Relaxed point defects in Sc3Cu4Au (P4/mmm)

Each is one defect in a periodic cell, named by the atoms that it adds and removes. Nearby atoms may have rearranged, and its site needn't be the most stable one. Unless it was free, the lattice is the bulk crystal's, which may come from another functional.

One Sc vacancy (Au8Cu32Sc23), relaxed in r2SCAN:
63
Lattice="6.6322 6.6322 0 -6.6322 6.6322 0 0 0 11.6415" pbc="T T T"
Sc 0.02 0.02 0.007
Sc 0.02 3.296 0.007
Sc 3.296 3.296 0.007
Sc 0.001 6.633 0.016
Sc 3.315 6.633 0.016
Sc -3.336 6.652 0.007
Sc 0.001 9.947 0.016
Sc 3.315 9.947 0.016
Cu -1.658 4.974 1.426
Cu 4.974 4.974 1.426
Cu 1.658 8.29 1.435
Cu -1.658 1.658 1.461
Cu -4.974 4.974 1.461
Cu 1.658 4.974 1.461
Cu -1.658 8.29 1.461
Cu 1.658 1.658 1.619
Cu 0.018 0.018 2.635
Cu 0.018 3.298 2.635
Cu 3.298 3.298 2.635
Cu -3.334 6.65 2.635
Cu 0.016 6.649 2.691
Cu 3.3 6.649 2.691
Cu 0.016 9.932 2.691
Cu 3.3 9.932 2.691
Sc -1.542 1.658 4.139
Sc 1.658 4.858 4.139
Sc -1.658 4.974 4.09
Sc 4.974 4.974 4.09
Sc -4.974 5.09 4.139
Sc -1.774 8.29 4.139
Sc 1.658 8.29 4.115
Au 0.015 6.647 5.78
Au 3.301 6.647 5.78
Au 0.015 9.933 5.78
Au 3.301 9.933 5.78
Au -0.082 3.398 5.886
Au 3.398 3.398 5.886
Au -3.234 6.55 5.886
Au 6.55 6.55 5.886
Sc 1.658 1.658 7.34
Sc -1.658 4.974 7.54
Sc 1.658 4.985 7.52
Sc 4.974 4.974 7.54
Sc -1.647 8.29 7.52
Sc 1.658 8.29 7.515
Sc 4.963 8.29 7.52
Sc 1.658 11.595 7.52
Cu 0.024 0.024 8.959
Cu 0.024 3.292 8.959
Cu 3.292 3.292 8.959
Cu 0.002 6.634 8.994
Cu 3.315 6.634 8.994
Cu -3.34 6.656 8.959
Cu 0.002 9.947 8.994
Cu 3.315 9.947 8.994
Cu 1.658 1.658 10.092
Cu -1.658 4.974 10.218
Cu 1.658 4.976 10.212
Cu 4.974 4.974 10.218
Cu -1.656 8.29 10.212
Cu 1.658 8.29 10.209
Cu 4.973 8.29 10.212
Cu 1.658 11.605 10.212

One Cu vacancy (Au8Cu31Sc24), relaxed in r2SCAN:
63
Lattice="6.6322 6.6322 0 -6.6322 6.6322 0 0 0 11.6415" pbc="T T T"
Sc 0 3.31 0.007
Sc -3.322 6.632 0.007
Sc 0 6.632 0.007
Sc 3.322 6.632 0.007
Sc 0 9.955 0.007
Sc 0 0 0.25
Cu -1.724 1.724 1.438
Cu 1.724 1.724 1.438
Cu -4.909 4.909 1.438
Cu 4.909 4.909 1.438
Cu -1.663 4.969 1.434
Cu 1.663 4.969 1.434
Cu -1.663 8.295 1.434
Cu 1.663 8.295 1.434
Cu -3.316 3.316 2.692
Cu 0 3.302 2.652
Cu 3.316 3.316 2.692
Cu -3.33 6.632 2.652
Cu 0 6.632 2.656
Cu 3.33 6.632 2.652
Cu 0 9.962 2.652
Sc -1.631 1.631 4.094
Sc 1.631 1.631 4.094
Sc -5.002 5.002 4.094
Sc -1.657 4.975 4.112
Sc 1.657 4.975 4.112
Sc 5.002 5.002 4.094
Sc -1.657 8.289 4.112
Sc 1.657 8.289 4.112
Au -3.316 3.316 5.769
Au 0 3.312 5.809
Au 3.316 3.316 5.769
Au -3.32 6.632 5.809
Au 0 6.632 5.832
Au 3.32 6.632 5.809
Au 0 9.952 5.809
Au 0 0 5.901
Sc -1.661 1.661 7.533
Sc 1.661 1.661 7.533
Sc -4.971 4.971 7.533
Sc -1.662 4.971 7.516
Sc 1.662 4.971 7.516
Sc 4.971 4.971 7.533
Sc -1.662 8.294 7.516
Sc 1.662 8.294 7.516
Cu 0 0 9.041
Cu -3.316 3.316 8.99
Cu 0 3.317 8.984
Cu 3.316 3.316 8.99
Cu -3.315 6.632 8.984
Cu 0 6.632 8.971
Cu 3.315 6.632 8.984
Cu 0 9.948 8.984
Cu -1.618 1.618 10.235
Cu 1.618 1.618 10.235
Cu -5.014 5.014 10.235
Cu -1.651 4.981 10.2
Cu 1.651 4.981 10.2
Cu 5.014 5.014 10.235
Cu -1.651 8.283 10.2
Cu 1.651 8.283 10.2
Sc -3.316 3.316 11.622
Sc 3.316 3.316 11.622

One Au vacancy (Au7Cu32Sc24), relaxed in r2SCAN:
63
Lattice="6.6322 6.6322 0 -6.6322 6.6322 0 0 0 11.6415" pbc="T T T"
Sc 0 0 0
Sc -3.316 3.316 0
Sc 0 3.307 0
Sc 3.316 3.316 0
Sc -3.325 6.632 0
Sc 0 6.632 0
Sc 3.325 6.632 0
Sc 0 9.957 0
Cu -1.657 4.975 1.44
Cu 1.657 4.975 1.44
Cu -1.657 8.289 1.44
Cu 1.657 8.289 1.44
Cu -1.667 1.667 1.455
Cu 1.667 1.667 1.455
Cu -4.966 4.966 1.455
Cu 4.966 4.966 1.455
Cu 0 0 2.68
Cu -3.316 3.316 2.683
Cu 0 3.312 2.663
Cu 3.316 3.316 2.683
Cu -3.32 6.632 2.663
Cu 0 6.632 2.667
Cu 3.32 6.632 2.663
Cu 0 9.952 2.663
Sc -1.612 1.612 4.149
Sc 1.612 1.612 4.149
Sc -5.02 5.02 4.149
Sc -1.665 4.967 4.123
Sc 1.665 4.967 4.123
Sc 5.02 5.02 4.149
Sc -1.665 8.298 4.123
Sc 1.665 8.298 4.123
Au -3.316 3.316 5.821
Au 0 3.301 5.821
Au 3.316 3.316 5.821
Au -3.331 6.632 5.821
Au 0 6.632 5.821
Au 3.331 6.632 5.821
Au 0 9.964 5.821
Sc -1.612 1.612 7.492
Sc 1.612 1.612 7.492
Sc -5.02 5.02 7.492
Sc -1.665 4.967 7.518
Sc 1.665 4.967 7.518
Sc 5.02 5.02 7.492
Sc -1.665 8.298 7.518
Sc 1.665 8.298 7.518
Cu 0 0 8.962
Cu -3.316 3.316 8.959
Cu 0 3.312 8.979
Cu 3.316 3.316 8.959
Cu -3.32 6.632 8.979
Cu 0 6.632 8.974
Cu 3.32 6.632 8.979
Cu 0 9.952 8.979
Cu -1.667 1.667 10.187
Cu 1.667 1.667 10.187
Cu -4.966 4.966 10.187
Cu -1.657 4.975 10.202
Cu 1.657 4.975 10.202
Cu 4.966 4.966 10.187
Cu -1.657 8.289 10.202
Cu 1.657 8.289 10.202
